Relaxed structures from a DFT study of interstitial O at the coincidence interface of RhAl(110) with O-terminated α-quartz SiO2(0001)

They can include metastable forms and reference structures, such as a clean host or a free molecule. Learned potentials proposed many of the starting structures, and made any amorphous part.

A slab (Al61O73Rh61Si30, net moment 1.3 μB), relaxed in r2SCAN with the first 38 atoms held:
225
Lattice="0 8.4245 0 -14.8926 0 0 0 0 36.87" pbc="T T F"
Si -5.125 2.963 15.341
Si -7.641 7.001 15.289
Si -2.621 7.114 15.312
Si -10.2 2.523 15.372
Si -0.187 2.791 15.373
Si -12.622 6.789 15.406
O -1.437 8.027 15.895
O -3.936 3.695 16.121
O -11.61 2.44 16.175
O -14.025 6.661 16.205
O -8.972 6.839 16.205
O -6.437 7.47 16.239
O -1.427 2.673 16.416
O -6.325 2.757 16.416
O -9.073 2.814 16.507
O -14.063 3.468 16.507
O -3.625 6.866 16.564
O -11.574 7.216 16.624
Al -0.347 7.653 17.193
Al -12.498 3.417 17.413
Al -9.851 7.687 17.483
Al -3.614 3.521 17.828
Al -6.742 3.625 17.899
Al -0.682 3.595 17.859
Al -6.664 7.776 17.946
Al -9.608 3.59 18.023
Al -3.731 7.873 18.018
Rh -2.101 1.332 18.122
Al -12.581 7.77 18.12
Rh -14.122 1.272 18.214
Rh -8.294 1.284 18.189
Rh -11.154 1.368 18.217
Rh -5.258 1.433 18.183
Rh -11.219 5.459 18.215
Rh -14.065 5.607 18.196
Rh -8.239 5.644 18.19
Rh -5.18 5.597 18.221
Rh -2.212 5.625 18.195
O -2.749 1.038 6.5
O -8.44 1.499 6.645
O -6.135 5.409 6.628
O -11.154 5.582 6.606
O -4.102 1.056 6.682
O -13.623 1.513 6.816
O -1.944 4.701 6.778
O -10.154 6.41 7.567
O -5.233 6.354 7.576
O -12.614 2.353 7.749
O -7.538 2.224 7.77
Si -8.527 0.997 8.18
Si -3.429 1.279 8.244
Si -6.109 5.15 8.224
Si -11.075 5.219 8.18
Si -2.045 4.264 8.332
Si -13.467 1.124 8.382
O -2.779 2.787 8.406
O -10.401 3.881 8.716
O -7.963 8.016 8.658
O -12.765 8.184 8.82
O -2.747 8.321 8.808
O -5.371 3.91 8.883
O -9.789 1.351 9.119
O -0.624 3.973 9.096
O -2.641 5.586 9.11
O -4.755 1.387 9.22
O -7.346 5.526 9.182
O -12.264 5.624 9.19
O -14.658 1.446 9.415
Si -10.3 2.714 9.815
Si -7.878 6.906 9.822
Si -2.874 7.041 9.807
Si -12.751 6.986 9.907
Si -5.293 2.707 9.957
Si -0.334 2.789 10.14
O -11.738 2.402 10.496
O -9.327 6.581 10.476
O -14.213 6.782 10.521
O -4.343 6.965 10.496
O -6.757 2.419 10.594
O -1.681 2.393 10.93
O -9.271 3.175 10.969
O -1.808 7.322 11.014
O -6.887 7.451 10.974
O -4.26 3.161 11.122
O -11.749 7.338 11.129
O -14.118 3.273 11.211
Si -5.421 7.315 11.644
Si -12.656 2.884 11.743
Si -7.829 2.985 11.664
Si -10.259 7.104 11.69
Si -0.36 7.159 11.69
Si -2.863 2.931 11.886
O -9.689 0.086 12.223
O -7.355 4.411 12.238
O -5.077 0.289 12.391
O -12.022 4.199 12.415
O -14.748 0.049 12.514
O -2.445 4.347 12.542
O -12.723 1.697 12.84
O -0.383 5.97 12.783
O -5.463 6.132 12.752
O -7.978 1.952 12.901
O -10.267 6.045 12.927
O -3.006 1.811 13.031
Si -8.834 0.705 13.44
Si -6.4 4.995 13.406
Si -13.698 0.651 13.589
Si -4.081 0.746 13.585
Si -11.129 4.848 13.581
Si -1.36 4.96 13.559
O -5.506 3.807 14.017
O -0.426 3.776 14.144
O -3.324 7.839 14.069
O -7.843 8.046 14.074
O -10.203 3.737 14.289
O -12.767 7.931 14.273
O -9.878 1.15 14.602
O -7.311 5.573 14.606
O -12.121 5.423 14.739
O -14.468 1.421 14.796
O -4.812 1.446 14.835
O -2.077 5.683 14.8
Al -0.718 1.444 20.143
Al -6.707 1.46 20.131
Al -3.684 1.471 20.081
Rh -2.199 3.542 20.119
Rh -14.126 3.569 20.135
Al -6.682 5.682 20.122
Al -3.691 5.668 20.149
Al -0.728 5.675 20.113
Al -9.661 1.449 20.17
Al -12.638 1.463 20.167
Rh -11.142 3.545 20.185
Rh -8.15 3.574 20.156
Rh -5.184 3.569 20.156
Al -12.632 5.651 20.189
Al -9.666 5.677 20.159
Rh -14.135 7.745 20.191
Rh -11.119 7.767 20.184
Rh -8.162 7.779 20.182
Rh -5.186 7.797 20.16
Rh -2.221 7.801 20.172
Al -12.636 3.561 22.227
Al -9.663 3.566 22.226
Al -6.661 3.572 22.223
Al -3.695 3.568 22.207
Al -0.711 3.567 22.198
Rh -2.208 5.67 22.249
Al -12.634 7.777 22.22
Al -9.637 7.78 22.242
Al -6.683 7.788 22.22
Al -3.688 7.793 22.214
Al -0.729 7.78 22.229
Rh -14.122 1.46 22.259
Rh -11.145 1.46 22.289
Rh -8.166 1.481 22.27
Rh -5.183 1.466 22.254
Rh -2.209 1.483 22.265
Rh -14.13 5.674 22.27
Rh -11.139 5.675 22.276
Rh -8.159 5.671 22.267
Rh -5.186 5.692 22.259
Rh -14.12 3.576 24.337
Rh -8.168 3.574 24.342
Rh -5.188 3.583 24.337
Rh -2.206 3.586 24.34
Al -3.697 5.682 24.347
Rh -14.122 7.791 24.333
Rh -11.136 7.782 24.346
Rh -8.16 7.794 24.346
Rh -2.214 7.792 24.342
Al -12.64 1.469 24.381
Al -9.662 1.47 24.377
Al -6.669 1.473 24.354
Al -3.701 1.479 24.356
Al -0.707 1.47 24.359
Rh -11.143 3.575 24.356
Al -12.633 5.676 24.352
Al -9.645 5.677 24.358
Al -6.68 5.683 24.352
Al -0.722 5.683 24.355
Rh -5.188 7.79 24.352
Rh -11.143 1.468 26.441
Rh -8.164 1.469 26.421
Rh -5.193 1.501 26.43
Rh -2.195 1.478 26.415
Rh -14.114 5.703 26.386
Rh -11.13 5.669 26.415
Rh -8.165 5.683 26.418
Rh -5.198 5.658 26.419
Rh -2.218 5.679 26.418
Al -12.597 7.789 26.439
Rh -14.11 1.449 26.456
Al -12.64 3.569 26.486
Al -9.652 3.569 26.488
Al -6.708 3.577 26.466
Al -3.702 3.578 26.473
Al -0.691 3.559 26.464
Al -9.648 7.787 26.481
Al -6.677 7.79 26.479
Al -3.707 7.793 26.468
Al -0.72 7.805 26.485
Rh -14.058 7.63 28.43
Al -3.603 1.406 28.545
Rh -11.147 3.533 28.488
Rh -8.162 3.572 28.486
Rh -5.205 3.57 28.545
Rh -14.138 3.703 28.458
Rh -2.229 3.655 28.517
Rh -2.189 7.712 28.515
Rh -11.135 7.782 28.457
Rh -8.157 7.787 28.478
Rh -5.2 7.802 28.46
Al -9.647 1.456 28.633
Al -12.574 5.639 28.606
Al -9.655 5.671 28.628
Al -6.691 5.69 28.65
Al -0.724 5.683 28.613
Al -3.734 5.755 28.559
Al -6.69 1.465 28.653
Al -12.764 1.5 28.811
Rh -0.746 1.536 28.756
O -13.964 0.746 30.013
Al -3.705 3.594 30.369
Al -0.592 8.221 30.432

A slab (Al61O73Rh61Si30, net moment 0.4 μB), relaxed in r2SCAN with the first 38 atoms held:
225
Lattice="0 8.4245 0 -14.8926 0 0 0 0 36.87" pbc="T T F"
Si -5.125 2.963 15.341
Si -7.641 7.001 15.289
Si -2.621 7.114 15.312
Si -10.2 2.523 15.372
Si -0.187 2.791 15.373
Si -12.622 6.789 15.406
O -1.437 8.027 15.895
O -3.936 3.695 16.121
O -11.61 2.44 16.175
O -14.025 6.661 16.205
O -8.972 6.839 16.205
O -6.437 7.47 16.239
O -1.427 2.673 16.416
O -6.325 2.757 16.416
O -9.073 2.814 16.507
O -14.063 3.468 16.507
O -3.625 6.866 16.564
O -11.574 7.216 16.624
Al -0.347 7.653 17.193
Al -12.498 3.417 17.413
Al -9.851 7.687 17.483
Al -3.614 3.521 17.828
Al -6.742 3.625 17.899
Al -0.682 3.595 17.859
Al -6.664 7.776 17.946
Al -9.608 3.59 18.023
Al -3.731 7.873 18.018
Rh -2.101 1.332 18.122
Al -12.581 7.77 18.12
Rh -14.122 1.272 18.214
Rh -8.294 1.284 18.189
Rh -11.154 1.368 18.217
Rh -5.258 1.433 18.183
Rh -11.219 5.459 18.215
Rh -14.065 5.607 18.196
Rh -8.239 5.644 18.19
Rh -5.18 5.597 18.221
Rh -2.212 5.625 18.195
O -2.748 1.036 6.499
O -8.44 1.499 6.645
O -6.135 5.409 6.628
O -11.154 5.582 6.607
O -4.101 1.056 6.682
O -13.623 1.513 6.816
O -1.944 4.703 6.779
O -10.154 6.41 7.567
O -5.233 6.355 7.576
O -12.614 2.353 7.749
O -7.538 2.224 7.77
Si -8.527 0.997 8.18
Si -3.429 1.279 8.244
Si -6.109 5.15 8.224
Si -11.075 5.219 8.18
Si -2.045 4.264 8.332
Si -13.467 1.124 8.382
O -2.779 2.787 8.406
O -10.401 3.881 8.716
O -7.963 8.016 8.658
O -12.765 8.184 8.82
O -2.747 8.322 8.808
O -5.371 3.91 8.884
O -9.789 1.351 9.119
O -0.624 3.973 9.095
O -2.641 5.586 9.11
O -4.756 1.388 9.219
O -7.346 5.526 9.182
O -12.265 5.624 9.19
O -14.658 1.446 9.415
Si -10.3 2.715 9.815
Si -7.878 6.906 9.822
Si -2.874 7.041 9.807
Si -12.751 6.986 9.907
Si -5.294 2.707 9.957
Si -0.334 2.789 10.14
O -11.738 2.402 10.496
O -9.327 6.581 10.476
O -14.214 6.782 10.521
O -4.344 6.966 10.496
O -6.757 2.419 10.594
O -1.681 2.394 10.93
O -9.271 3.175 10.969
O -1.808 7.322 11.014
O -6.887 7.451 10.974
O -4.26 3.161 11.122
O -11.75 7.338 11.129
O -14.118 3.273 11.21
Si -5.421 7.315 11.644
Si -12.656 2.884 11.743
Si -7.829 2.985 11.664
Si -10.259 7.104 11.69
Si -0.36 7.159 11.691
Si -2.863 2.931 11.886
O -9.689 0.086 12.223
O -7.355 4.411 12.238
O -5.077 0.289 12.391
O -12.022 4.199 12.415
O -14.748 0.049 12.514
O -2.445 4.347 12.542
O -12.723 1.697 12.84
O -0.383 5.97 12.783
O -5.463 6.132 12.752
O -7.978 1.952 12.901
O -10.267 6.045 12.926
O -3.006 1.811 13.031
Si -8.834 0.705 13.44
Si -6.4 4.995 13.406
Si -13.698 0.651 13.589
Si -4.081 0.746 13.585
Si -11.129 4.848 13.581
Si -1.36 4.96 13.559
O -5.506 3.806 14.017
O -0.426 3.776 14.144
O -3.324 7.839 14.069
O -7.843 8.046 14.074
O -10.203 3.737 14.289
O -12.767 7.931 14.273
O -9.878 1.15 14.602
O -7.311 5.573 14.606
O -12.121 5.423 14.739
O -14.468 1.421 14.797
O -4.811 1.446 14.835
O -2.077 5.683 14.8
Al -0.718 1.444 20.143
Al -6.706 1.459 20.132
Al -3.685 1.471 20.081
Rh -2.199 3.542 20.118
Rh -14.126 3.568 20.136
Al -6.683 5.681 20.122
Al -3.69 5.668 20.149
Al -0.728 5.674 20.113
Al -9.659 1.45 20.17
Al -12.638 1.463 20.168
Rh -11.142 3.545 20.185
Rh -8.148 3.574 20.156
Rh -5.184 3.569 20.157
Al -12.631 5.651 20.189
Al -9.667 5.677 20.159
Rh -14.134 7.745 20.192
Rh -11.118 7.768 20.183
Rh -8.163 7.779 20.183
Rh -5.186 7.797 20.16
Rh -2.22 7.801 20.171
Al -12.636 3.562 22.227
Al -9.661 3.568 22.225
Al -6.66 3.57 22.225
Al -3.695 3.566 22.209
Al -0.712 3.566 22.198
Rh -2.206 5.668 22.247
Al -12.632 7.778 22.22
Al -9.64 7.78 22.245
Al -6.685 7.788 22.218
Al -3.688 7.792 22.212
Al -0.727 7.78 22.229
Rh -14.123 1.459 22.26
Rh -11.143 1.46 22.287
Rh -8.163 1.481 22.272
Rh -5.181 1.465 22.256
Rh -2.211 1.483 22.264
Rh -14.128 5.673 22.272
Rh -11.14 5.677 22.278
Rh -8.16 5.671 22.268
Rh -5.187 5.69 22.256
Rh -14.12 3.576 24.337
Rh -8.167 3.573 24.345
Rh -5.186 3.578 24.339
Rh -2.205 3.582 24.341
Al -6.685 5.679 24.347
Al -3.697 5.676 24.34
Rh -14.118 7.793 24.338
Rh -8.162 7.796 24.347
Rh -5.192 7.789 24.343
Rh -2.212 7.79 24.33
Al -12.631 1.471 24.367
Al -9.656 1.471 24.37
Al -6.66 1.473 24.366
Al -3.693 1.477 24.373
Al -0.728 1.469 24.359
Rh -11.14 3.58 24.355
Al -12.632 5.682 24.356
Al -9.648 5.68 24.363
Al -0.714 5.682 24.353
Rh -11.14 7.785 24.354
Rh -14.126 1.453 26.42
Rh -11.139 1.47 26.431
Rh -8.164 1.468 26.424
Rh -5.186 1.502 26.45
Rh -5.206 5.645 26.405
Rh -14.102 5.699 26.408
Rh -11.137 5.682 26.425
Rh -8.167 5.682 26.417
Rh -2.208 5.682 26.388
Al -3.732 7.797 26.429
Rh -2.207 1.47 26.456
Al -12.629 3.576 26.471
Al -9.649 3.576 26.49
Al -6.703 3.57 26.475
Al -3.692 3.567 26.484
Al -0.704 3.558 26.469
Al -12.62 7.789 26.478
Al -9.656 7.787 26.487
Al -6.685 7.79 26.474
Al -0.703 7.801 26.473
Rh -14.116 3.661 28.444
Rh -2.24 7.626 28.409
Rh -5.208 7.794 28.434
Rh -11.145 3.563 28.477
Rh -8.157 3.573 28.49
Rh -2.225 3.711 28.53
Al -3.767 5.719 28.498
Rh -14.124 7.717 28.515
Rh -11.147 7.795 28.482
Rh -8.169 7.784 28.478
Al -12.739 1.48 28.623
Al -9.65 1.468 28.631
Rh -5.191 3.537 28.569
Al -12.606 5.679 28.648
Al -9.658 5.678 28.63
Al -6.687 5.68 28.646
Al -0.675 5.677 28.618
Al -3.552 1.398 28.729
Al -6.699 1.454 28.661
Rh -0.65 1.547 28.768
O -2.328 0.729 29.995
Al -3.697 3.702 30.398
Al -0.815 8.208 30.436

A slab (Al61O73Rh61Si30, net moment 0.1 μB), relaxed in r2SCAN with the first 38 atoms held:
225
Lattice="0 8.4245 0 -14.8926 0 0 0 0 36.87" pbc="T T F"
Si -5.125 2.963 15.341
Si -7.641 7.001 15.289
Si -2.621 7.114 15.312
Si -10.2 2.523 15.372
Si -0.187 2.791 15.373
Si -12.622 6.789 15.406
O -1.437 8.027 15.895
O -3.936 3.695 16.121
O -11.61 2.44 16.175
O -14.025 6.661 16.205
O -8.972 6.839 16.205
O -6.437 7.47 16.239
O -1.427 2.673 16.416
O -6.325 2.757 16.416
O -9.073 2.814 16.507
O -14.063 3.468 16.507
O -3.625 6.866 16.564
O -11.574 7.216 16.624
Al -0.347 7.653 17.193
Al -12.498 3.417 17.413
Al -9.851 7.687 17.483
Al -3.614 3.521 17.828
Al -6.742 3.625 17.899
Al -0.682 3.595 17.859
Al -6.664 7.776 17.946
Al -9.608 3.59 18.023
Al -3.731 7.873 18.018
Rh -2.101 1.332 18.122
Al -12.581 7.77 18.12
Rh -14.122 1.272 18.214
Rh -8.294 1.284 18.189
Rh -11.154 1.368 18.217
Rh -5.258 1.433 18.183
Rh -11.219 5.459 18.215
Rh -14.065 5.607 18.196
Rh -8.239 5.644 18.19
Rh -5.18 5.597 18.221
Rh -2.212 5.625 18.195
O -2.747 1.036 6.501
O -8.439 1.499 6.645
O -6.134 5.409 6.629
O -11.153 5.582 6.607
O -4.1 1.056 6.682
O -13.623 1.512 6.816
O -1.943 4.701 6.779
O -10.153 6.41 7.568
O -5.232 6.354 7.576
O -12.613 2.352 7.749
O -7.538 2.224 7.77
Si -8.526 0.997 8.18
Si -3.429 1.279 8.245
Si -6.108 5.149 8.224
Si -11.074 5.219 8.181
Si -2.044 4.264 8.332
Si -13.467 1.123 8.382
O -2.779 2.787 8.407
O -10.4 3.881 8.715
O -7.962 8.016 8.658
O -12.765 8.184 8.82
O -2.747 8.321 8.809
O -5.371 3.909 8.884
O -9.788 1.351 9.119
O -0.624 3.973 9.097
O -2.641 5.586 9.11
O -4.755 1.387 9.22
O -7.346 5.526 9.182
O -12.264 5.623 9.19
O -14.657 1.445 9.415
Si -10.3 2.714 9.815
Si -7.878 6.906 9.822
Si -2.873 7.041 9.808
Si -12.75 6.986 9.907
Si -5.293 2.706 9.957
Si -0.333 2.788 10.141
O -11.738 2.402 10.497
O -9.326 6.581 10.476
O -14.213 6.782 10.521
O -4.343 6.965 10.496
O -6.757 2.419 10.594
O -1.68 2.392 10.93
O -9.27 3.175 10.969
O -1.807 7.322 11.014
O -6.886 7.452 10.974
O -4.26 3.161 11.122
O -11.749 7.338 11.129
O -14.117 3.273 11.211
Si -5.421 7.315 11.645
Si -12.655 2.884 11.743
Si -7.828 2.985 11.664
Si -10.258 7.104 11.69
Si -0.36 7.159 11.691
Si -2.862 2.931 11.886
O -9.689 0.086 12.223
O -7.354 4.411 12.237
O -5.076 0.29 12.391
O -12.022 4.199 12.415
O -14.747 0.05 12.514
O -2.444 4.348 12.54
O -12.722 1.698 12.841
O -0.382 5.971 12.784
O -5.463 6.132 12.752
O -7.978 1.952 12.901
O -10.267 6.045 12.927
O -3.006 1.812 13.032
Si -8.833 0.705 13.44
Si -6.4 4.995 13.406
Si -13.698 0.652 13.589
Si -4.081 0.747 13.585
Si -11.129 4.848 13.581
Si -1.359 4.96 13.558
O -5.506 3.807 14.017
O -0.426 3.776 14.144
O -3.324 7.84 14.069
O -7.842 8.046 14.074
O -10.203 3.737 14.289
O -12.767 7.931 14.273
O -9.878 1.15 14.602
O -7.311 5.573 14.606
O -12.121 5.423 14.739
O -14.468 1.421 14.796
O -4.812 1.446 14.835
O -2.078 5.683 14.799
Al -0.719 1.443 20.143
Al -6.705 1.458 20.134
Al -3.686 1.469 20.082
Rh -2.2 3.541 20.117
Rh -14.126 3.568 20.132
Al -6.683 5.68 20.123
Al -3.692 5.667 20.148
Al -0.728 5.673 20.112
Al -9.658 1.449 20.172
Al -12.638 1.463 20.167
Rh -11.139 3.545 20.185
Rh -8.148 3.573 20.158
Rh -5.185 3.567 20.158
Al -12.631 5.651 20.188
Al -9.664 5.677 20.16
Rh -14.136 7.744 20.189
Rh -11.117 7.768 20.183
Rh -8.161 7.779 20.185
Rh -5.186 7.796 20.161
Rh -2.22 7.8 20.169
Al -12.636 3.562 22.221
Al -9.657 3.568 22.227
Al -6.66 3.569 22.23
Al -3.696 3.564 22.208
Al -0.712 3.566 22.193
Rh -2.207 5.668 22.244
Al -12.634 7.779 22.216
Al -9.637 7.78 22.244
Al -6.682 7.786 22.223
Al -3.688 7.791 22.212
Al -0.73 7.781 22.228
Rh -14.125 1.46 22.256
Rh -11.144 1.461 22.285
Rh -8.162 1.48 22.276
Rh -5.181 1.463 22.26
Rh -2.211 1.482 22.261
Rh -14.13 5.674 22.267
Rh -11.138 5.677 22.274
Rh -8.157 5.671 22.272
Rh -5.186 5.686 22.258
Rh -14.119 3.577 24.326
Rh -11.142 3.58 24.348
Rh -5.184 3.573 24.344
Rh -2.207 3.58 24.332
Al -12.632 5.683 24.348
Al -3.696 5.678 24.345
Al -0.72 5.686 24.35
Rh -14.121 7.793 24.329
Rh -11.138 7.787 24.345
Rh -5.189 7.782 24.349
Rh -2.216 7.796 24.331
Al -12.644 1.47 24.371
Al -9.66 1.473 24.367
Al -6.655 1.471 24.371
Al -3.689 1.474 24.38
Al -0.732 1.471 24.366
Rh -8.161 3.575 24.355
Al -9.646 5.679 24.362
Al -6.677 5.677 24.361
Rh -8.161 7.793 24.351
Rh -14.134 1.462 26.428
Rh -11.146 1.474 26.427
Rh -8.169 1.469 26.416
Al -0.685 3.57 26.433
Rh -14.101 5.704 26.39
Rh -11.139 5.682 26.416
Rh -8.17 5.681 26.428
Rh -5.194 5.653 26.417
Rh -2.213 5.7 26.384
Rh -5.178 1.484 26.467
Rh -2.206 1.479 26.463
Al -12.634 3.577 26.469
Al -9.657 3.576 26.486
Al -6.68 3.574 26.491
Al -3.687 3.57 26.478
Al -12.614 7.798 26.453
Al -9.661 7.788 26.482
Al -6.678 7.784 26.47
Al -3.719 7.795 26.457
Al -0.713 7.814 26.46
Rh -14.107 3.675 28.438
Rh -2.148 3.73 28.442
Rh -5.219 7.756 28.45
Rh -11.153 3.56 28.476
Rh -8.173 3.561 28.484
Rh -5.158 3.64 28.514
Rh -14.102 7.714 28.468
Rh -2.202 7.7 28.453
Rh -11.154 7.802 28.473
Rh -8.173 7.785 28.473
Al -12.776 1.483 28.648
Al -9.672 1.463 28.619
Al -6.692 1.46 28.587
Al -12.598 5.68 28.637
Al -9.676 5.682 28.628
Al -6.685 5.669 28.629
Al -3.711 5.724 28.619
Al -0.676 5.696 28.583
Al -3.598 1.349 28.767
Rh -0.695 1.535 28.87
O -4.357 2.101 30.24
Al -0.731 8.149 30.333
Al -3.277 3.431 30.461

A slab (Al61O73Rh61Si30, net moment 0.1 μB), relaxed in r2SCAN with the first 38 atoms held:
225
Lattice="0 8.4245 0 -14.8926 0 0 0 0 36.87" pbc="T T F"
Si -5.125 2.963 15.341
Si -7.641 7.001 15.289
Si -2.621 7.114 15.312
Si -10.2 2.523 15.372
Si -0.187 2.791 15.373
Si -12.622 6.789 15.406
O -1.437 8.027 15.895
O -3.936 3.695 16.121
O -11.61 2.44 16.175
O -14.025 6.661 16.205
O -8.972 6.839 16.205
O -6.437 7.47 16.239
O -1.427 2.673 16.416
O -6.325 2.757 16.416
O -9.073 2.814 16.507
O -14.063 3.468 16.507
O -3.625 6.866 16.564
O -11.574 7.216 16.624
Al -0.347 7.653 17.193
Al -12.498 3.417 17.413
Al -9.851 7.687 17.483
Al -3.614 3.521 17.828
Al -6.742 3.625 17.899
Al -0.682 3.595 17.859
Al -6.664 7.776 17.946
Al -9.608 3.59 18.023
Al -3.731 7.873 18.018
Rh -2.101 1.332 18.122
Al -12.581 7.77 18.12
Rh -14.122 1.272 18.214
Rh -8.294 1.284 18.189
Rh -11.154 1.368 18.217
Rh -5.258 1.433 18.183
Rh -11.219 5.459 18.215
Rh -14.065 5.607 18.196
Rh -8.239 5.644 18.19
Rh -5.18 5.597 18.221
Rh -2.212 5.625 18.195
O -2.748 1.039 6.5
O -8.44 1.499 6.644
O -6.137 5.408 6.628
O -11.154 5.583 6.606
O -4.101 1.057 6.681
O -13.623 1.514 6.815
O -1.944 4.703 6.778
O -10.154 6.411 7.567
O -5.235 6.354 7.574
O -12.614 2.354 7.749
O -7.538 2.224 7.769
Si -8.527 0.997 8.18
Si -3.429 1.28 8.244
Si -6.11 5.15 8.223
Si -11.076 5.22 8.18
Si -2.045 4.265 8.332
Si -13.467 1.125 8.382
O -2.78 2.788 8.406
O -10.401 3.883 8.716
O -7.964 8.016 8.658
O -12.764 8.186 8.821
O -2.747 8.323 8.807
O -5.372 3.911 8.884
O -9.789 1.352 9.118
O -0.625 3.975 9.096
O -2.642 5.587 9.11
O -4.756 1.389 9.218
O -7.348 5.526 9.181
O -12.265 5.625 9.189
O -14.658 1.447 9.415
Si -10.301 2.715 9.815
Si -7.879 6.906 9.822
Si -2.875 7.043 9.807
Si -12.751 6.987 9.907
Si -5.294 2.707 9.956
Si -0.334 2.79 10.14
O -11.739 2.402 10.496
O -9.328 6.582 10.476
O -14.214 6.784 10.52
O -4.344 6.967 10.495
O -6.758 2.419 10.594
O -1.681 2.394 10.93
O -9.271 3.175 10.969
O -1.809 7.323 11.014
O -6.888 7.451 10.974
O -4.261 3.161 11.122
O -11.75 7.338 11.13
O -14.118 3.274 11.211
Si -5.422 7.315 11.644
Si -12.656 2.884 11.743
Si -7.829 2.985 11.664
Si -10.259 7.104 11.69
Si -0.361 7.159 11.69
Si -2.863 2.931 11.886
O -9.69 0.086 12.223
O -7.355 4.411 12.238
O -5.078 0.289 12.392
O -12.022 4.199 12.416
O -14.749 0.049 12.515
O -2.446 4.347 12.543
O -12.724 1.697 12.839
O -0.384 5.97 12.781
O -5.463 6.131 12.751
O -7.978 1.951 12.9
O -10.267 6.045 12.926
O -3.006 1.81 13.03
Si -8.834 0.704 13.44
Si -6.4 4.995 13.406
Si -13.699 0.651 13.589
Si -4.081 0.746 13.585
Si -11.129 4.848 13.581
Si -1.36 4.96 13.558
O -5.506 3.806 14.017
O -0.426 3.776 14.144
O -3.325 7.839 14.069
O -7.843 8.046 14.074
O -10.203 3.737 14.289
O -12.768 7.931 14.273
O -9.878 1.15 14.602
O -7.311 5.573 14.606
O -12.121 5.423 14.739
O -14.468 1.421 14.797
O -4.811 1.446 14.835
O -2.077 5.683 14.8
Al -0.717 1.443 20.141
Al -6.708 1.459 20.132
Al -3.685 1.47 20.079
Rh -2.199 3.542 20.114
Rh -14.124 3.568 20.133
Al -6.684 5.681 20.125
Al -3.692 5.667 20.149
Al -0.727 5.673 20.114
Al -9.66 1.449 20.172
Al -12.636 1.463 20.167
Rh -11.14 3.546 20.187
Rh -8.149 3.574 20.158
Rh -5.186 3.569 20.155
Al -12.631 5.65 20.192
Al -9.664 5.677 20.164
Rh -14.134 7.743 20.19
Rh -11.117 7.767 20.184
Rh -8.162 7.779 20.185
Rh -5.187 7.796 20.157
Rh -2.219 7.799 20.165
Rh -5.182 1.465 22.247
Al -12.636 3.562 22.228
Al -9.659 3.568 22.231
Al -6.661 3.573 22.227
Al -3.695 3.566 22.205
Al -0.712 3.566 22.195
Rh -2.207 5.666 22.243
Al -12.632 7.776 22.22
Al -9.637 7.779 22.248
Al -6.684 7.785 22.222
Al -3.688 7.789 22.206
Al -0.728 7.776 22.227
Rh -14.122 1.458 22.254
Rh -11.143 1.46 22.289
Rh -8.165 1.48 22.274
Rh -2.209 1.481 22.25
Rh -14.131 5.672 22.273
Rh -11.138 5.676 22.281
Rh -8.156 5.671 22.278
Rh -5.187 5.689 22.255
Al -0.722 1.468 24.345
Rh -14.123 3.575 24.333
Rh -5.184 3.579 24.33
Rh -2.207 3.579 24.328
Rh -14.12 7.787 24.331
Rh -5.188 7.785 24.332
Rh -2.215 7.786 24.317
Al -12.643 1.468 24.374
Al -9.657 1.471 24.375
Al -6.663 1.471 24.354
Al -3.69 1.473 24.354
Rh -11.142 3.578 24.358
Rh -8.164 3.576 24.353
Al -12.635 5.679 24.357
Al -9.644 5.678 24.37
Al -6.66 5.68 24.381
Al -3.698 5.677 24.351
Al -0.733 5.68 24.369
Rh -11.138 7.785 24.353
Rh -8.161 7.792 24.354
Rh -14.138 1.455 26.422
Rh -11.146 1.47 26.436
Rh -8.16 1.469 26.422
Rh -5.18 1.481 26.403
Rh -2.192 1.459 26.407
Rh -14.105 5.697 26.403
Rh -11.138 5.679 26.426
Rh -8.166 5.683 26.434
Rh -5.18 5.66 26.433
Rh -2.222 5.686 26.404
Al -3.723 7.783 26.447
Al -12.643 3.573 26.48
Al -9.654 3.573 26.492
Al -6.685 3.578 26.471
Al -3.696 3.584 26.471
Al -0.71 3.565 26.454
Al -12.617 7.793 26.462
Al -9.654 7.788 26.491
Al -6.666 7.782 26.471
Al -0.717 7.797 26.455
Rh -14.137 3.667 28.447
Rh -2.228 7.712 28.448
Rh -5.181 3.53 28.502
Rh -11.155 3.555 28.48
Rh -8.161 3.573 28.482
Rh -2.231 3.66 28.458
Rh -14.117 7.695 28.474
Rh -11.152 7.798 28.481
Rh -8.153 7.786 28.474
Rh -5.191 7.807 28.454
Al -3.575 1.441 28.597
Al -12.784 1.476 28.636
Al -9.649 1.464 28.615
Al -6.657 1.474 28.623
Al -12.61 5.669 28.639
Al -9.661 5.681 28.625
Al -6.63 5.671 28.636
Al -0.745 5.665 28.578
Rh -0.707 1.51 28.825
Al -3.724 5.937 29.296
Al -0.759 8.127 30.323
Al -3.672 3.654 30.424
O -3.704 5.273 30.936
